Relaxed structures: amorphous SiO2/HfO2 with an oxide layer of 50% Ge and 50% Sn

Each slab has the added oxide between SiO2 below and HfO2 above. Learned potentials melted, quenched and relaxed it. DFT then relaxed only its middle, for up to 12 steps.

A slab (Ge4Hf24O112Si24Sn4), relaxed in r2SCAN:
168
Lattice="10.5 0 0 0 10.5 0 0 0 29" pbc="T T F"
O 3.967 4.629 5.053
O 3.258 1.998 5.289
O 1.226 3.705 5.345
O 4.621 7.228 5.386
Si 2.859 3.557 5.648
O 6.643 5.344 5.716
Si 5.016 5.669 5.8
O 9.648 1.973 6.117
O 9.304 4.615 6.096
O 6.356 9.007 6.051
O 3.869 9.921 6.105
O 8.404 7.239 6.154
Si 10.417 3.417 6.327
Si 4.815 8.59 6.32
O 8.76 9.915 6.278
Si 3.644 0.997 6.535
Si 8.084 5.656 6.481
Si 7.81 8.662 6.683
Si 8.967 0.831 7.065
O 5.014 1.647 7.124
O 2.965 3.715 7.26
O 4.716 5.544 7.378
O 7.546 1.38 7.624
O 2.458 1.23 7.677
O 0.539 3.223 7.846
O 4.599 8.04 7.85
O 2.336 6.853 8.034
O 8.011 5.58 8.11
Si 2.073 2.758 8.212
Si 6.07 1.26 8.271
Si 3.93 6.607 8.276
O 7.625 8.585 8.316
O 9.85 0.458 8.36
O 5.637 10.237 8.639
O 10.43 6.488 8.834
O 0.984 8.976 8.925
Si 1.216 7.367 9.166
Si 9.083 5.735 9.31
Si 6.668 9.249 9.438
O 5.982 2.239 9.534
Si 0.275 10.286 9.486
O 2.36 3.247 9.711
O 9.44 4.169 9.668
O 4.213 6.335 9.842
O 1.421 0.762 10.088
O 6.103 8.057 10.306
O 7.363 10.275 10.489
O 8.511 6.473 10.624
O 1.431 7.087 10.776
O 9.877 9.942 10.795
O 8.863 1.908 10.982
Si 5.884 2.966 10.952
Si 8.845 3.509 10.995
O 4.577 3.886 10.991
Si 5.023 7.117 11.014
O 7.217 3.938 11.098
Si 3.025 3.472 11.166
Si 8.616 0.315 11.314
O 3.998 8.173 11.697
Ge 1.811 0.9 11.786
O 3.15 1.991 11.855
O 2.161 4.502 12.046
O 5.734 6.16 12.095
O 5.989 1.915 12.174
O 9.391 4.432 12.232
Sn 7.719 5.795 12.327
Sn 0.964 5.99 12.378
O 2.13 9.857 12.524
O 0.584 1.756 12.634
O 8.523 0.17 12.924
Si 3.014 8.575 12.87
O 7.937 7.475 13.303
O 2.149 7.321 13.443
Si 5.538 2.086 13.741
Sn 9.755 1.261 13.946
O 4.859 3.538 13.919
O 10.313 6.212 13.936
O 4.641 0.775 14.136
O 7.181 4.763 14.076
O 3.908 8.796 14.258
O 6.517 9.349 14.514
O 6.834 1.945 14.713
Ge 5.403 5.143 14.663
Si 7.196 7.872 14.672
Si 5.032 9.884 14.847
O 3.716 5.561 14.87
O 9.415 2.847 14.963
O 5.967 6.868 15.063
O 0.317 0.422 15.37
Sn 2.946 7.178 15.536
Hf 7.667 3.481 15.607
Hf 9.937 6.507 15.849
O 8.409 7.914 15.822
O 1.76 8.572 16.125
O 1.739 2.995 16.153
O 1.419 5.814 16.2
O 5.849 4.425 16.277
O 4.84 9.823 16.428
Ge 0.882 1.527 16.582
O 8.957 4.909 16.6
Ge 1.756 4.401 17.196
O 10.326 7.567 17.548
O 3.644 7.402 17.609
O 10.055 2.043 17.658
O 3.98 2.113 17.669
O 1.62 0.527 17.826
O 7.199 2.824 17.78
Hf 5.145 3.637 18.004
O 6.833 7.911 17.985
O 3.247 4.704 18.073
Hf 1.603 8.741 18.125
Hf 8.767 8.683 18.182
Hf 5.048 8.941 18.162
Hf 9.223 3.883 18.4
O 0.585 4.477 18.474
O 8.269 0.089 18.551
O 3.263 9.657 18.964
O 0.019 9.574 19.099
O 5.554 0.08 19.174
O 5.362 5.218 19.248
Hf 3.534 1.117 19.288
Hf 0.039 1.023 19.41
Hf 7.046 1.388 19.372
O 8.189 5.074 19.436
Hf 3.545 6.321 19.409
Hf 6.924 6.515 19.523
O 1.935 7.458 19.726
O 1.752 2.019 19.91
O 8.893 2.357 19.901
O 5.26 2.506 19.858
O 5.085 7.653 19.911
O 8.524 7.801 19.905
O 3.494 1.155 21.557
O 6.99 1.157 21.555
O 10.489 1.155 21.552
O 3.493 6.405 21.556
O 6.987 6.406 21.557
O 10.492 6.404 21.553
O 3.494 3.682 21.748
O 6.988 3.683 21.75
O 10.493 3.68 21.748
O 3.494 8.932 21.749
O 6.989 8.934 21.747
O 10.491 8.932 21.748
Hf 1.744 2.567 22.036
Hf 5.241 2.565 22.04
Hf 8.74 2.567 22.037
Hf 1.742 7.818 22.034
Hf 5.242 7.815 22.038
Hf 8.741 7.818 22.037
Hf 3.493 5.152 23.139
Hf 6.99 5.151 23.141
Hf 10.493 5.152 23.136
Hf 3.494 10.401 23.14
Hf 6.992 10.403 23.139
Hf 10.492 10.405 23.137
O 1.738 1.198 23.51
O 5.245 1.196 23.515
O 8.744 1.196 23.512
O 1.739 6.446 23.506
O 5.242 6.445 23.514
O 8.743 6.443 23.507
O 1.745 4.004 23.563
O 5.24 4.002 23.571
O 8.741 4.002 23.563
O 1.744 9.256 23.561
O 5.242 9.253 23.567
O 8.741 9.254 23.563

A slab (Ge4Hf24O112Si24Sn4), relaxed in r2SCAN:
168
Lattice="10.5 0 0 0 10.5 0 0 0 30" pbc="T T F"
O 2.502 4.258 5.434
O 5.231 5.897 5.656
O 10.445 3.09 5.852
Si 3.899 4.96 6.083
O 7.493 2.953 6.277
O 7.966 6.501 6.312
Si 1.437 3.488 6.447
O 4.702 3.563 6.411
Si 9.06 3.06 6.792
Si 6.396 6.218 6.8
O 0.376 6.528 6.825
O 2.119 2.193 7.111
O 3.147 6.063 7.056
Si 6.14 3.351 7.16
Si 9.309 6.097 7.195
O 9.16 4.525 7.437
O 6.425 4.864 7.737
Si 1.668 5.991 7.746
O 5.918 7.503 7.655
O 9.197 1.808 7.826
O 1.319 4.409 7.807
O 5.834 2.175 8.23
O 5.696 10.062 8.394
O 3.481 0.656 8.476
O 9.209 6.753 8.644
Si 2.323 1.757 8.663
Si 6.169 8.598 8.815
Si 5.029 0.92 8.894
O 7.749 8.847 9.006
O 0.892 1.212 9.185
O 1.892 6.64 9.226
Si 9.854 1.72 9.308
O 2.962 2.982 9.555
Si 8.735 7.759 9.722
O 9.993 3.137 10.119
O 8.977 0.744 10.234
O 9.899 8.742 10.2
O 5.686 8.231 10.316
O 4.962 0.897 10.535
Si 1.714 6.358 10.818
Si 3.072 3.751 11.002
O 8.256 6.887 10.981
O 0.402 5.439 11.116
O 3 5.385 11.094
Si 9.225 9.922 11.1
Si 0.187 3.834 11.43
O 6.821 4.859 11.523
O 2.743 10.126 11.494
O 4.551 3.411 11.551
O 1.7 3.241 11.741
O 1.673 7.742 11.704
O 7.775 9.472 11.714
Si 4.221 0.234 11.821
Si 6.329 8.663 11.773
O 0.05 10.044 12.066
Si 7.484 6.171 12.211
Si 1.554 9.289 12.241
Si 5.91 3.794 12.347
O 5.196 9.588 12.434
O 6.863 2.483 12.618
O 9.732 3.591 12.695
O 6.407 7.319 12.657
O 4.108 1.234 13.099
O 9.143 1.007 13.482
O 8.306 5.893 13.57
O 5.51 4.589 13.686
Si 7.727 1.72 13.785
O 1.492 9.608 13.84
Ge 10.353 10.34 14.207
O 6.752 0.576 14.371
Sn 9.366 4.498 14.409
Ge 5.029 0.815 14.528
O 9.412 8.913 14.539
O 0.719 5.102 14.654
O 7.97 2.916 14.931
Hf 4.857 5.466 15.302
O 4.973 2.288 15.526
O 4.373 10.041 15.469
O 0.322 0.861 15.573
O 3.169 4.604 15.676
O 4.367 7.247 15.818
O 6.89 8.464 15.84
Si 1.589 4.675 15.929
Ge 8.598 8.557 16.063
O 1.193 3.16 16.38
O 9.098 4.434 16.459
O 6.183 5.022 16.675
O 9.324 7.109 16.697
Hf 5.194 8.744 16.745
Si 1.048 1.619 16.767
Sn 7.422 3.368 16.945
O 8.924 9.956 17.034
O 2.507 0.945 17.15
O 1.303 5.699 17.191
Hf 4.369 1.9 17.34
O 5.615 0.261 17.663
Sn 9.534 5.665 18.022
O 8.168 2.016 18.24
O 5.801 3.069 18.204
O 0.376 1.469 18.27
O 6.542 7.382 18.38
O 3.288 3.351 18.515
O 3.723 8.906 18.546
O 7.804 4.647 18.744
Hf 9.202 0.178 18.802
O 3.961 6.062 18.81
Sn 2.207 5.081 18.933
Hf 5.873 5.498 18.904
O 0.461 9.442 18.864
O 0.294 4.341 18.995
Hf 2.203 10.49 19.101
O 7.374 9.863 19.269
O 4.057 0.927 19.35
Ge 5.768 0.149 19.468
O 9.267 6.951 19.6
O 1.891 6.777 20.026
Hf 7.584 2.912 20.151
Hf 3.872 7.752 20.186
Hf 7.368 8.034 20.163
Hf 0.299 2.764 20.308
Hf 0.348 8.079 20.325
O 1.954 1.505 20.407
O 9.211 1.531 20.421
Hf 3.966 2.69 20.362
O 6.061 1.542 20.511
O 5.622 4.087 20.605
O 5.753 6.753 20.595
O 5.448 9.289 20.64
O 2.249 9.209 20.743
O 2.297 4.053 20.751
O 9.181 9.222 20.767
O 9.149 4.009 20.863
O 0.417 2.889 22.394
O 3.914 2.889 22.395
O 7.416 2.892 22.394
O 0.418 8.14 22.396
O 3.915 8.14 22.397
O 7.419 8.141 22.396
O 0.42 0.165 22.59
O 3.92 0.165 22.591
O 7.42 0.166 22.588
O 0.422 5.417 22.591
O 3.921 5.416 22.591
O 7.421 5.418 22.588
Hf 2.17 4.301 22.88
Hf 5.671 4.302 22.878
Hf 9.171 4.303 22.878
Hf 2.17 9.552 22.882
Hf 5.67 9.553 22.88
Hf 9.17 9.553 22.881
Hf 0.421 1.638 23.978
Hf 3.921 1.638 23.979
Hf 7.421 1.639 23.977
Hf 0.422 6.888 23.981
Hf 3.922 6.886 23.981
Hf 7.422 6.887 23.98
O 5.668 2.932 24.349
O 9.168 2.932 24.35
O 2.171 0.49 24.405
O 5.672 0.491 24.404
O 9.17 0.491 24.404
O 2.167 2.931 24.353
O 2.173 5.739 24.406
O 5.673 5.741 24.404
O 9.172 5.741 24.404
O 2.167 8.181 24.356
O 5.668 8.182 24.352
O 9.17 8.182 24.354

A slab (Ge4Hf24O112Si24Sn4), relaxed in r2SCAN:
168
Lattice="10.5 0 0 0 10.5 0 0 0 29" pbc="T T F"
O 4.016 4.548 5.16
O 9.2 5.596 5.231
O 5.059 8.904 5.24
O 1.372 5.433 5.279
O 3.246 7.139 5.339
O 6.581 5.103 5.366
O 7.426 7.683 5.405
O 5.934 2.507 5.523
O 7.062 10.428 5.478
O 8.515 2.015 5.627
O 2.529 9.743 5.618
Si 2.9 5.617 5.747
O 0.161 3.307 5.799
Si 5.436 4.038 5.831
Si 7.759 6.128 5.814
O 0.315 0.647 5.929
Si 3.629 8.592 5.911
Si 6.535 8.962 5.906
Si 0.003 4.905 5.953
Si 7.073 1.446 6.057
Si 9.963 1.967 6.329
Si 1.467 10.311 6.702
O 5.168 4.098 7.446
O 2.956 5.472 7.372
O 7.894 6.068 7.425
O 0.84 8.974 7.421
O 3.792 8.636 7.547
O 6.391 8.9 7.545
O 10.377 5.223 7.552
O 7.075 1.338 7.676
O 2.117 0.875 7.776
O 9.82 1.981 7.949
O 5.305 6.587 7.906
Si 4.356 5.309 8.171
O 4.625 1.343 8.255
Si 5.158 8.145 8.288
Si 9.157 5.873 8.404
Si 6.121 1.537 8.944
O 9.613 7.416 8.915
Si 0.262 8.67 8.916
Si 3.204 1.111 8.97
Si 9.956 1.428 9.422
O 10.263 10.209 9.437
O 8.489 4.868 9.533
O 6.461 2.97 9.637
O 3.876 5.216 9.7
O 3.083 2.431 9.893
O 5.302 8.362 9.86
O 6.283 0.309 10.013
O 1.269 8.096 10.027
O 3.181 10.37 10.048
O 0.425 2.519 10.122
O 8.669 1.344 10.363
Si 7.207 4.235 10.359
O 0.522 5.171 10.409
O 6.188 5.471 10.635
Si 6.005 9.442 10.835
Si 4.643 5.303 11.147
Si 0.569 3.743 11.185
Sn 0.311 6.899 11.316
Si 3.266 2.782 11.469
O 7.341 8.874 11.566
Si 3.468 10.279 11.649
Hf 9.19 10.392 11.629
O 4.506 3.765 11.754
O 7.607 3.792 11.866
O 9.65 8.408 11.918
O 1.964 3.545 11.97
O 4.954 9.787 11.991
O 0.435 0.64 12.125
O 4.091 6.445 12.109
O 3.305 1.319 12.259
O 8.864 6.112 12.282
O 10.052 3.761 12.433
O 2.532 9.346 12.587
Si 8.687 4.518 12.823
Ge 8.078 7.665 12.857
O 1.226 6.62 12.969
O 8.511 0.273 13.365
Sn 1.52 0.263 13.663
O 6.678 6.864 13.698
Hf 2.918 7.081 13.684
O 8.445 4.502 14.392
O 8.645 8.371 14.382
O 3.137 5.425 14.706
Si 8.973 9.954 14.689
O 0.113 9.96 14.879
O 2.293 8.21 15.21
O 6.119 9.102 15.22
O 2.461 0.645 15.291
Ge 6.441 7.406 15.386
O 8.31 0.174 15.908
O 0.405 4.992 16.184
Hf 8.999 4.819 16.263
Sn 2.315 5.241 16.426
O 7.824 6.633 16.421
O 5.087 6.875 16.366
Sn 1.688 9.643 16.441
Hf 6.436 0.058 16.573
O 5.168 1.535 16.794
O 8.544 3.197 17.102
O 2.63 6.561 17.835
O 3.082 9.188 17.828
O 2.908 3.992 17.853
O 5.784 9.218 17.932
O 9.149 8.568 18.012
O 0.765 10.388 17.995
Ge 8.15 7.22 18.15
Hf 4.439 7.687 18.128
O 6.024 3.942 18.157
O 7.535 0.446 18.272
Hf 4.421 2.569 18.334
O 9.119 5.72 18.572
Hf 7.774 2.47 18.772
O 6.627 6.884 18.923
O 3.059 1.392 19.154
Hf 9.549 10.172 19.378
O 9.361 1.614 19.525
O 5.866 1.696 19.546
Hf 2.583 5.288 19.622
Hf 2.452 10.142 19.574
Hf 5.969 5.093 19.735
O 4.29 6.417 19.708
Hf 6.13 10.225 19.724
Ge 10.154 5.403 20.029
O 0.943 6.545 19.956
O 4.231 3.932 20.148
O 0.737 4.009 20.096
O 4.296 9.226 20.105
O 7.713 3.981 20.202
O 7.821 9.274 20.235
O 0.714 9.382 20.266
O 2.543 5.149 21.822
O 9.543 5.149 21.82
O 6.045 5.151 21.821
O 2.542 10.402 21.834
O 6.045 10.401 21.831
O 9.541 10.401 21.836
O 2.543 2.621 22.021
O 6.041 2.622 22.022
O 9.541 2.622 22.022
O 2.543 7.875 22.026
O 6.042 7.874 22.025
O 9.543 7.874 22.026
Hf 0.793 3.736 22.303
Hf 4.292 3.735 22.305
Hf 7.791 3.736 22.303
Hf 0.793 8.989 22.318
Hf 4.293 8.987 22.316
Hf 7.792 8.988 22.317
Hf 2.542 1.152 23.416
Hf 6.042 1.15 23.415
Hf 9.541 1.154 23.417
Hf 2.542 6.397 23.408
Hf 6.042 6.397 23.408
Hf 9.542 6.396 23.408
O 0.792 2.297 23.833
O 4.291 2.295 23.836
O 7.79 2.297 23.834
O 0.792 5.101 23.778
O 4.293 5.101 23.778
O 7.795 5.102 23.778
O 0.792 7.542 23.837
O 4.291 7.541 23.838
O 7.79 7.542 23.837
O 0.793 10.356 23.793
O 4.296 10.353 23.79
O 7.79 10.355 23.792

A slab (Ge4Hf24O112Si24Sn4), relaxed in r2SCAN:
168
Lattice="10.5 0 0 0 10.5 0 0 0 29" pbc="T T F"
O 6.726 3.791 5.042
O 4.233 2.712 5.112
O 1.91 1.123 5.501
O 9.252 4.657 5.538
Si 5.255 3.833 5.727
O 4.84 5.424 5.706
O 0.233 6.815 5.855
O 0.331 9.541 5.877
Si 3.357 1.663 6.028
Si 7.985 3.82 6.07
O 4.16 0.255 6.256
O 8.543 8.26 6.331
O 8.288 2.269 6.388
Si 10.364 5.351 6.493
Si 10.164 8.204 6.49
Si 1.011 0.326 6.603
O 1.026 4.237 6.636
O 6.202 9.382 6.73
O 4.175 7.852 6.862
Si 4.406 6.244 7.072
Si 4.647 9.438 7.109
O 10.489 1.35 7.308
O 2.946 2.609 7.309
O 5.408 3.419 7.324
Si 7.622 9.087 7.383
O 7.623 4.59 7.46
O 3.037 5.492 7.462
Si 8.918 1.454 7.627
Si 2.288 4.052 7.637
O 8.337 10.475 7.72
O 1.908 10.267 7.827
O 9.9 5.67 8.026
O 10.433 8.205 8.104
Si 6.268 4.406 8.313
O 5.475 5.844 8.28
O 4.267 9.809 8.65
O 7.386 8.302 8.769
O 8.599 2.178 9.024
Si 10.288 6.881 9.031
O 1.999 3.999 9.236
Si 2.812 10.393 9.181
O 6.615 3.788 9.76
O 3.446 1.199 9.933
O 1.084 6.388 9.859
Si 8.341 8.572 10.081
O 9.472 9.776 10.107
Si 7.51 2.488 10.219
O 9.17 7.176 10.152
O 1.72 9.811 10.258
Si 1.497 4.934 10.46
O 6.382 1.357 10.605
Si 0.297 10.292 10.901
O 0.25 1.414 10.998
O 0.278 4.096 11.128
Ge 4.706 1.094 11.155
O 7.347 8.84 11.293
O 8.501 2.776 11.488
O 2.597 5.275 11.604
Si 10.138 2.734 11.714
O 4.568 10.099 12.047
O 4.121 2.427 12.108
O 7.002 5.984 12.357
O 3.651 7.624 12.433
O 0.253 9.702 12.399
Si 3.197 6.132 12.849
Sn 7.466 7.836 12.937
O 9.434 7.435 13.042
Si 4.389 8.907 13.159
O 10.494 2.643 13.32
O 4.504 5.311 13.39
Si 10.094 8.815 13.552
Sn 4.481 3.406 13.7
Ge 7.377 4.949 13.656
O 6.511 3.391 13.829
O 9.083 4.717 13.77
O 5.829 8.462 13.765
O 2.172 6.115 14.12
O 8.595 9.466 14.069
O 3.506 9.354 14.423
Si 9.805 3.484 14.533
O 0.519 8.804 14.829
O 4.759 1.818 15.077
O 2.909 3.557 15.097
O 7.118 6.023 15.117
O 8.628 2.642 15.248
O 1.931 0.789 15.722
Hf 6.819 2.127 15.698
O 0.261 4.109 15.719
Sn 2.167 9.252 15.839
Ge 8.492 9.774 15.811
O 7.003 0.183 15.887
Ge 3.132 1.97 15.881
Hf 1.856 5.411 15.912
O 9.779 0.325 16.225
O 6.106 3.995 16.332
Si 6.987 5.366 16.576
O 1.664 7.375 16.579
O 8.698 8.399 16.912
O 3.231 5.134 17.413
O 8.392 5.183 17.389
O 3.385 9.629 17.462
O 3.654 2.226 17.579
O 6.169 2.007 17.787
O 6.041 5.855 17.833
O 8.868 2.301 17.874
O 0.955 2.37 17.917
O 0.622 5.653 17.865
Sn 10.372 7.586 17.859
O 0.816 9.382 17.91
O 6.14 9.24 17.985
Hf 10.264 0.708 18.066
Hf 4.852 4.01 18.106
Hf 4.991 0.273 18.183
Hf 10.056 3.922 18.218
O 8.691 0.218 19.246
O 8.796 7.336 19.173
Hf 2.319 5.782 19.323
Hf 7.474 9.007 19.348
Hf 2.409 9.143 19.327
Hf 7.545 2.139 19.38
Hf 2.33 2.215 19.431
Hf 7.487 5.75 19.403
O 3.402 7.418 19.387
O 3.548 0.455 19.61
O 3.506 3.955 19.62
O 6.184 3.918 19.69
O 8.718 4.027 19.706
O 0.937 7.48 19.728
O 0.997 0.566 19.831
O 0.942 3.966 19.831
O 6.221 0.498 19.87
O 6.373 7.384 19.959
O 2.125 2.208 21.488
O 7.375 2.211 21.487
O 2.123 5.699 21.489
O 7.374 5.701 21.489
O 2.121 9.2 21.485
O 7.371 9.204 21.484
O 4.848 2.201 21.688
O 10.096 2.203 21.682
O 4.845 5.699 21.689
O 10.095 5.702 21.685
O 4.843 9.197 21.682
O 10.094 9.203 21.676
Hf 5.957 0.449 21.969
Hf 0.709 0.452 21.968
Hf 0.712 3.952 21.972
Hf 5.962 3.951 21.976
Hf 5.957 7.449 21.971
Hf 0.708 7.451 21.968
Hf 3.373 2.198 23.075
Hf 8.623 2.2 23.072
Hf 3.372 5.696 23.077
Hf 8.623 5.701 23.074
Hf 3.37 9.195 23.073
Hf 8.622 9.201 23.068
O 2.075 0.453 23.442
O 7.326 0.455 23.441
O 2.078 3.951 23.45
O 2.075 7.448 23.444
O 7.327 7.456 23.443
O 4.515 0.443 23.495
O 9.767 0.449 23.493
O 4.521 3.947 23.501
O 9.771 3.95 23.495
O 7.329 3.954 23.451
O 4.516 7.448 23.499
O 9.768 7.455 23.494

A slab (Ge4Hf24O112Si24Sn4), relaxed in r2SCAN:
168
Lattice="10.5 0 0 0 10.5 0 0 0 30" pbc="T T F"
O 2.177 1.953 5.286
O 4.917 3.121 5.548
O 10.025 1.533 5.704
O 7.594 2.522 5.8
O 1.139 9.95 5.806
O 7.888 10.375 5.933
Si 1.027 1.058 6.064
Si 3.613 2.255 6.059
O 4.228 0.771 6.233
Si 8.544 1.323 6.349
O 7.317 7.693 6.33
Si 6.32 3.353 6.385
O 6.665 4.953 6.392
O 0.892 7.412 6.545
O 9.104 5.886 6.666
O 3.289 8.769 6.684
O 0.946 4.78 6.887
Si 1.653 8.799 6.853
Si 7.343 9.203 6.933
Si 7.544 6.204 6.973
Si 0.102 6.146 7.194
Si 4.272 9.977 7.203
O 5.803 9.532 7.325
O 3.107 3.1 7.359
O 1.308 1.248 7.67
O 6.145 2.661 7.864
Si 2.081 4.221 7.894
O 8.712 1.345 7.993
O 3.034 5.487 8.25
O 8.376 9.32 8.213
O 1.35 9.315 8.395
O 3.615 0.023 8.588
O 7.179 6.339 8.552
Si 2.012 0.276 8.781
O 10.498 6.438 8.774
Si 8.544 0.18 9.117
O 1.424 3.686 9.252
O 4.752 7.114 9.266
Si 6.181 3.226 9.383
O 5.366 4.619 9.387
Si 5.99 6.096 9.562
Si 3.363 6.355 9.603
O 7.712 3.601 9.799
O 7.169 0.424 9.926
O 2.146 7.35 9.943
Si 0.639 6.796 10.222
O 9.694 10.32 10.175
O 1.765 0.807 10.259
O 5.595 2.265 10.549
Si 0.948 3.824 10.78
O 9.999 3.147 10.911
O 7.879 8.507 10.903
O 0.783 5.421 11.101
O 6.5 6.299 11.07
O 10.393 7.916 11.092
Si 6.612 1.182 11.244
Si 8.453 3.409 11.238
O 3.62 5.701 11.156
Si 9.345 9.139 11.261
O 1.947 2.96 11.722
Si 2.132 1.323 11.761
Si 6.864 7.688 11.811
O 7.917 1.979 11.869
O 5.338 8.317 12.036
O 3.595 0.822 12.147
O 8.097 4.545 12.296
O 6.157 0.318 12.485
Sn 4.055 6.91 12.63
O 9.212 9.833 12.681
O 1.091 0.666 12.82
O 2.978 8.451 13.223
O 7.467 7.396 13.275
Sn 4.542 10.119 13.378
Hf 9.84 0.912 13.69
O 9.455 2.787 13.891
O 5.81 4.108 14.055
Sn 7.798 3.859 14.15
O 5.008 6.577 14.416
O 10.444 7.995 14.562
Ge 6.481 7.723 14.702
Hf 1.585 9.043 14.686
O 5.657 9.209 14.757
O 3.248 0.057 14.948
O 9.102 5.083 15.089
O 0.256 0.037 15.324
O 8.208 0.346 15.255
O 1.136 2.831 15.421
Ge 5.089 4.867 15.442
O 5.439 1.19 15.547
Ge 0.12 4.198 15.607
O 7.506 2.773 15.787
O 3.427 4.94 15.823
O 0.845 5.806 15.877
Si 6.99 1.297 16.042
Sn 9.532 6.953 15.965
O 7.474 7.196 15.984
O 2.272 8.171 16.211
Si 4.004 0.757 16.271
Ge 9.401 10.337 16.513
O 3.185 2.025 16.831
O 6.097 4.886 16.816
Hf 2.723 6.436 17.012
O 9.417 8.743 17.197
O 10.268 3.743 17.293
O 7.189 0.702 17.505
Hf 1.318 2.222 17.506
O 4.18 10.3 17.531
O 10.022 1.02 17.615
O 9.136 6.312 17.881
O 4.33 6.932 18.04
Hf 7.017 5.606 18.45
O 1.411 6.188 18.477
O 1.695 0.674 18.876
O 7.059 7.57 18.996
Hf 10.257 4.678 19.08
O 1.238 3.196 19.278
O 8.296 4.442 19.338
Hf 8.989 7.913 19.317
Hf 3.657 0.22 19.451
Hf 6.826 0.643 19.51
Hf 10.173 0.421 19.627
O 8.432 9.8 19.628
O 5.066 1.774 19.659
O 0.26 8.942 19.732
O 8.597 1.803 19.825
O 5.509 9.62 19.823
Hf 4.959 7.593 19.875
O 3.129 8.823 19.944
Hf 1.667 7.48 20.076
O 6.025 5.768 20.198
O 10.215 6.39 20.32
O 3.268 6.291 20.402
O 10.233 3.822 21.137
O 3.251 3.695 21.264
O 3.135 1.133 21.375
O 10.492 1.201 21.434
O 6.714 3.644 21.388
O 6.77 1.175 21.5
Hf 4.971 2.71 21.648
Hf 1.532 2.794 21.656
Hf 8.432 2.759 21.652
O 1.462 7.177 22.067
O 4.964 7.176 22.061
O 8.476 7.173 22.066
Hf 3.233 5.642 22.264
Hf 6.738 5.64 22.263
Hf 10.234 5.639 22.265
O 1.467 9.747 22.743
O 4.972 9.748 22.732
O 8.467 9.743 22.746
O 8.482 4.649 22.771
O 1.482 4.654 22.762
O 4.984 4.656 22.761
Hf 3.214 0.348 23.28
Hf 6.715 0.347 23.292
Hf 10.212 0.345 23.291
O 1.472 1.683 23.446
O 4.971 1.683 23.448
O 8.473 1.679 23.464
Hf 1.469 8.079 23.872
Hf 4.97 8.084 23.867
Hf 8.473 8.076 23.874
O 3.223 6.829 24.004
O 6.723 6.831 24.001
O 10.224 6.825 24.01
O 3.225 9.27 24.584
O 6.713 9.268 24.592
O 10.219 9.265 24.592
